Relaxed crystal structures

CuMgO2 (Cmmm), relaxed in r2SCAN+U:
{"group": "Cmmm", "cell": {"a": 5.982, "b": 8.533, "c": 2.952}, "sites": [["Cu", "2a", 0, 0, 0], ["Cu", "2b", 0.5, 0, 0], ["Mg", "4f", 0.25, 0.25, 0.5], ["O", "4h", 0.2242, 0, 0.5], ["O", "4i", 0, 0.2739, 0]]}

CuZnO2 (Cmmm), relaxed in r2SCAN+U:
{"group": "Cmmm", "cell": {"a": 6.009, "b": 8.711, "c": 2.949}, "sites": [["Cu", "2a", 0, 0, 0], ["Cu", "2b", 0.5, 0, 0], ["Zn", "4f", 0.25, 0.25, 0.5], ["O", "4h", 0.2226, 0, 0.5], ["O", "4i", 0, 0.2789, 0]]}

Li2Cu3O4 (C2/m), relaxed in r2SCAN+U:
{"group": "C2/m", "cell": {"a": 11.668, "b": 2.823, "c": 5.27, "beta": 100.1}, "sites": [["Li", "4i", 0.6899, 0, 0.126], ["Cu", "4i", 0.6188, 0, 0.5739], ["Cu", "2a", 0, 0, 0], ["O", "4i", 0.1147, 0, 0.3187], ["O", "4i", 0.1393, 0, 0.8353]]}

Na2Cu3O4 (C2/m), relaxed in r2SCAN+U:
{"group": "C2/m", "cell": {"a": 13.361, "b": 2.918, "c": 5.336, "beta": 108.69}, "sites": [["Na", "4i", 0.7024, 0, 0.1948], ["Cu", "4i", 0.6003, 0, 0.6012], ["Cu", "2a", 0, 0, 0], ["O", "4i", 0.1059, 0, 0.3612], ["O", "4i", 0.1204, 0, 0.8587]]}

K2Cu3O4 (C2/m), relaxed in r2SCAN+U:
{"group": "C2/m", "cell": {"a": 14.897, "b": 2.973, "c": 5.442, "beta": 109.28}, "sites": [["K", "4i", 0.7075, 0, 0.2114], ["Cu", "4i", 0.5889, 0, 0.5971], ["Cu", "2a", 0, 0, 0], ["O", "4i", 0.0956, 0, 0.364], ["O", "4i", 0.1048, 0, 0.8475]]}

CaCu3O4 (P2/m), relaxed in r2SCAN+U:
{"group": "P2/m", "cell": {"a": 5.85, "b": 2.867, "c": 5.278, "beta": 91.57}, "sites": [["Ca", "1e", 0.5, 0.5, 0], ["Cu", "2n", 0.2329, 0.5, 0.4959], ["Cu", "1a", 0, 0, 0], ["O", "2m", 0.2401, 0, 0.7481], ["O", "2m", 0.2556, 0, 0.2459]]}

Cu3HgO4 (P-1), relaxed in r2SCAN+U:
{"group": "P-1", "cell": {"a": 2.922, "b": 5.281, "c": 6.356, "alpha": 90.96, "beta": 99.13, "gamma": 99.21}, "sites": [["Cu", "1a", 0, 0, 0], ["Cu", "2i", 0.3303, 0.4878, 0.7839], ["Hg", "1f", 0.5, 0, 0.5], ["O", "2i", 0.0991, 0.2733, 0.2132], ["O", "2i", 0.2452, 0.7696, 0.2236]]}

LiCu2O2 (Pnma), relaxed in r2SCAN+U:
{"group": "Pnma", "cell": {"a": 5.669, "b": 2.841, "c": 12.443}, "sites": [["Li", "4c", 0.1293, 0.25, 0.5718], ["Cu", "4c", 0.123, 0.25, 0.9036], ["Cu", "4c", 0.1227, 0.25, 0.2561], ["O", "4c", 0.1351, 0.25, 0.407], ["O", "4c", 0.1161, 0.25, 0.1063]]}

Ag2Cu3O4 (C2/m), relaxed in r2SCAN+U:
{"group": "C2/m", "cell": {"a": 13.768, "b": 2.883, "c": 5.336, "beta": 101.01}, "sites": [["Ag", "4i", 0.7194, 0, 0.2075], ["Cu", "4i", 0.5982, 0, 0.5742], ["Cu", "2a", 0, 0, 0], ["O", "4i", 0.0928, 0, 0.3229], ["O", "4i", 0.1128, 0, 0.8232]]}

K2Cu3O4 (C2/m), relaxed in r2SCANh:
{"group": "C2/m", "cell": {"a": 14.921, "b": 2.957, "c": 5.419, "beta": 109.36}, "sites": [["K", "4i", 0.707, 0, 0.2104], ["Cu", "4i", 0.5892, 0, 0.5962], ["Cu", "2a", 0, 0, 0], ["O", "4i", 0.0953, 0, 0.3631], ["O", "4i", 0.1037, 0, 0.8455]]}

BaCu3O4 (P2/m), relaxed in r2SCANh:
{"group": "P2/m", "cell": {"a": 6.424, "b": 2.988, "c": 5.311, "beta": 91.48}, "sites": [["Ba", "1e", 0.5, 0.5, 0], ["Cu", "2n", 0.2026, 0.5, 0.4955], ["Cu", "1a", 0, 0, 0], ["O", "2m", 0.2126, 0, 0.7382], ["O", "2m", 0.226, 0, 0.2561]]}

SrCu3O4 (Pmmm), relaxed in r2SCAN+U:
{"group": "Pmmm", "cell": {"a": 2.929, "b": 5.317, "c": 6.094}, "sites": [["Sr", "1a", 0, 0, 0], ["Cu", "1d", 0.5, 0, 0.5], ["Cu", "2r", 0, 0.5, 0.2818], ["O", "4v", 0.5, 0.2539, 0.2648]]}

Na2Cu3O4 (C2/m), relaxed in HSE06:
{"group": "C2/m", "cell": {"a": 13.402, "b": 2.912, "c": 5.341, "beta": 106.44}, "sites": [["Na", "4i", 0.6987, 0, 0.1815], ["Cu", "4i", 0.6012, 0, 0.5952], ["Cu", "2a", 0, 0, 0], ["O", "4i", 0.1017, 0, 0.3516], ["O", "4i", 0.1206, 0, 0.8502]]}
